Relaxed point defects in Hf2AlCo3 (R-3m)

Each is one defect in a periodic cell, named by the atoms that it adds and removes. Nearby atoms may have rearranged, and its site needn't be the most stable one. Unless it was free, the lattice is the bulk crystal's, which may come from another functional.

One Hf vacancy (Al8Co24Hf15, net moment 2.1 μB), relaxed in r2SCAN:
47
Lattice="4.9344 8.5465 0 4.9344 -8.5465 0.0002 0.0002 5.6976 -8.0756" pbc="T T T"
Al 4.935 -2.849 -8.02
Hf 4.934 8.546 -7.528
Hf 4.934 0.109 -7.431
Hf 2.562 4.219 -7.431
Hf 7.307 4.219 -7.431
Co 3.706 2.139 -6.053
Co 6.163 2.139 -6.053
Co 4.934 4.268 -6.053
Co 3.705 6.418 -6.055
Co 6.164 6.418 -6.055
Co 2.476 8.547 -6.055
Co 7.393 8.547 -6.055
Co 3.705 10.675 -6.055
Co 6.164 10.675 -6.055
Co 3.693 -2.132 -6.045
Co 0 4.264 -6.045
Co 1.242 6.414 -6.045
Hf 4.934 8.546 -4.602
Hf 4.934 -0.254 -4.418
Hf 2.247 4.4 -4.418
Hf 7.622 4.4 -4.418
Al 4.934 2.849 -4.061
Al 4.934 -5.72 -3.99
Al 2.448 -1.413 -3.99
Al 7.421 -1.413 -3.99
Hf 2.502 1.444 -3.529
Hf 7.367 1.444 -3.529
Hf 4.934 5.658 -3.529
Co 3.603 -0.604 -2.017
Co 6.266 -0.604 -2.017
Co 4.934 1.449 -2.016
Co 1.279 3.422 -2.017
Co 8.59 3.422 -2.017
Co 3.722 3.549 -2.016
Co 6.147 3.549 -2.016
Co 2.61 5.728 -2.017
Co 7.259 5.728 -2.017
Co 3.731 7.851 -2.002
Co 6.138 7.851 -2.002
Co 4.934 9.937 -2.002
Hf 4.934 -2.849 -1.288
Hf 2.452 1.416 -0.57
Hf 7.417 1.416 -0.57
Hf 4.934 5.715 -0.57
Al 2.508 -4.25 -0.058
Al 7.361 -4.25 -0.058
Al 4.934 -0.047 -0.058

One Co vacancy (Al8Co23Hf16, net moment 0.5 μB), relaxed in r2SCAN:
47
Lattice="4.9344 8.5465 0 4.9344 -8.5465 0.0002 0.0002 5.6976 -8.0756" pbc="T T T"
Al 2.467 1.439 -8.055
Al 4.937 -2.833 -8.047
Al 4.932 5.713 -8.047
Hf 4.951 0.02 -7.508
Hf 2.467 4.285 -7.482
Hf 7.402 4.321 -7.511
Hf 4.918 8.566 -7.508
Co 3.705 -2.138 -6.051
Co 2.467 0 -6.057
Co 3.705 2.137 -6.062
Co 6.173 2.14 -6.079
Co 0 4.273 -6.057
Co 4.934 4.273 -6.057
Co 6.164 6.409 -6.051
Co 2.467 8.546 -6.057
Co 3.696 10.686 -6.079
Co 6.164 10.684 -6.062
Co 6.173 -2.14 -6.034
Co 3.696 6.407 -6.034
Hf 4.951 -0.02 -4.606
Hf 2.467 4.226 -4.602
Hf 7.402 4.261 -4.631
Hf 4.918 8.527 -4.606
Al 4.937 2.833 -4.066
Al 7.402 7.108 -4.058
Al 4.932 11.38 -4.066
Al 2.467 7.099 -4.007
Hf 4.888 -2.876 -3.486
Hf 2.467 1.383 -3.496
Hf 7.402 1.424 -3.486
Hf 4.981 5.67 -3.486
Co 1.28 3.568 -2.054
Co 3.655 3.568 -2.054
Co 3.71 -4.993 -2.021
Co 2.467 -2.849 -2.019
Co 3.71 -0.705 -2.016
Co 6.214 -0.719 -1.984
Co 8.589 -0.719 -1.984
Co 0 1.424 -2.019
Co 4.934 1.424 -2.019
Co 6.159 3.554 -2.021
Co 6.159 7.842 -2.016
Hf 4.888 -2.822 -0.552
Hf 2.467 1.425 -0.551
Hf 4.981 5.725 -0.552
Hf 7.402 1.466 -0.541
Al 7.402 -4.25 -0.03

One Al vacancy (Al7Co24Hf16), relaxed in r2SCAN:
47
Lattice="4.9344 8.5465 0 4.9344 -8.5465 0.0002 0.0002 5.6976 -8.0756" pbc="T T T"
Hf 4.934 -0.027 -7.521
Hf 2.444 4.287 -7.521
Hf 7.425 4.287 -7.521
Hf 4.934 8.546 -7.531
Co 4.934 -4.237 -6.091
Co 3.732 -2.155 -6.091
Co 6.137 -2.155 -6.091
Co 2.48 -0.009 -6.067
Co 7.388 -0.009 -6.067
Co 3.697 2.134 -6.054
Co 6.172 2.134 -6.054
Co 1.232 2.153 -6.067
Co 8.637 2.153 -6.067
Co 4.934 4.278 -6.054
Co 3.686 6.403 -6.067
Co 6.183 6.403 -6.067
Hf 4.934 0.017 -4.602
Hf 2.482 4.264 -4.602
Hf 7.386 4.264 -4.602
Hf 4.934 8.546 -4.615
Al 2.467 -1.424 -4.038
Al 0 2.849 -4.038
Al 4.934 2.849 -4.037
Al 2.467 7.122 -4.038
Hf 4.934 -2.849 -3.46
Hf 2.482 1.433 -3.474
Hf 7.387 1.433 -3.474
Hf 4.934 5.68 -3.474
Co 3.686 -0.706 -2.008
Co 6.182 -0.706 -2.008
Co 4.934 1.42 -2.021
Co 1.232 3.545 -2.008
Co 8.637 3.545 -2.008
Co 3.697 3.563 -2.021
Co 6.172 3.563 -2.021
Co 2.48 5.707 -2.008
Co 7.389 5.707 -2.008
Co 3.732 7.852 -1.984
Co 6.137 7.852 -1.984
Co 4.934 9.935 -1.984
Hf 2.444 1.411 -0.555
Hf 7.424 1.411 -0.555
Hf 4.934 5.724 -0.555
Hf 4.934 -2.849 -0.543
Al 2.467 -4.273 0
Al 4.934 0 0
Al 2.467 4.273 0
